Relaxed point defects in TaON (P21/c)

Each is one defect in a periodic cell, named by the atoms that it adds and removes. Nearby atoms may have rearranged, and its site needn't be the most stable one. Unless it was free, the lattice is the bulk crystal's, which may come from another functional.

One N vacancy (N31O32Ta32), relaxed in r2SCAN:
95
Lattice="-1.7361 0 10.2261 9.075 0 5.1118 2.6042 10.0693 -15.3391" pbc="T T T"
N 2.42 8.817 -12.676
Ta 5.924 9.853 -11.684
O 4.67 8.43 -11.015
N 1.987 8.841 -10.117
N 6.973 8.848 -10.123
Ta 5.513 7.788 -9.125
O 4.234 9.194 -8.452
O 9.213 9.226 -8.457
N 1.557 8.74 -7.564
N 6.543 8.784 -7.563
O 3.342 5.89 -6.893
Ta 5.058 9.84 -6.562
Ta 10.013 9.843 -6.559
Ta 2.079 7.311 -6.206
Ta 7.054 7.323 -6.219
O 3.799 8.413 -5.902
O 8.776 8.427 -5.898
N 5.584 6.262 -5.218
N 1.156 3.815 -5.063
N 1.136 8.842 -5.004
N 6.104 8.837 -5.01
O 2.91 6.669 -4.331
O 7.894 6.662 -4.334
Ta 4.623 7.779 -4.012
Ta 9.6 7.752 -4.01
Ta 1.638 5.269 -3.659
Ta 6.612 5.263 -3.656
O 3.363 9.2 -3.355
O 3.355 4.156 -3.34
O 8.343 9.187 -3.349
N 10.137 6.243 -2.668
N 5.136 6.321 -2.666
N 5.67 3.746 -2.453
N 5.665 8.777 -2.455
N 0.688 3.745 -2.431
O 2.468 5.915 -1.78
O 7.439 5.907 -1.775
Ta 4.187 4.81 -1.457
Ta 9.158 4.797 -1.455
Ta 9.161 9.837 -1.455
Ta 1.21 2.281 -1.086
Ta 6.187 7.325 -1.108
Ta 1.218 7.351 -1.125
O 2.915 3.404 -0.772
O 7.892 3.386 -0.77
O 7.902 8.426 -0.789
N 4.709 6.265 -0.109
N 9.67 6.269 -0.106
N 5.23 3.811 0.105
N 0.23 3.801 0.219
O 2.05 1.642 0.779
O 2.057 6.692 0.769
O 7.009 6.691 0.786
Ta 3.764 2.742 1.1
Ta 8.729 2.741 1.097
Ta 8.727 7.788 1.097
Ta 0.838 5.309 1.429
Ta 5.757 5.264 1.449
Ta 0.79 0.244 1.455
O 2.473 4.138 1.795
O 7.479 4.172 1.766
N 4.276 1.289 2.449
N 9.242 6.342 2.45
N 4.275 6.325 2.451
N 4.798 3.75 2.658
O 1.607 0.864 3.342
O 6.578 0.864 3.344
O 6.585 5.91 3.34
Ta 3.331 4.802 3.666
Ta 8.29 4.811 3.672
Ta 5.317 2.291 3.998
Ta 0.335 2.289 4.052
O 2.046 3.397 4.317
O 7.029 3.397 4.308
N 3.836 1.233 5.005
N 8.806 1.222 5.009
N 8.837 6.273 4.995
N 4.369 3.802 5.222
O 1.163 1.64 5.908
O 6.137 1.644 5.887
Ta 2.884 2.744 6.221
Ta 7.818 2.735 6.225
Ta -0.091 0.211 6.577
Ta 4.876 0.229 6.564
O 6.635 4.158 6.909
N 3.403 1.29 7.565
N 8.424 1.407 7.584
O 0.728 0.867 8.466
O 5.714 0.884 8.452
Ta 4.446 2.296 9.128
N 2.975 1.224 10.124
N 7.949 1.222 10.128
O 5.279 1.647 11.023
Ta 4.021 0.219 11.681
N 7.512 1.283 12.678
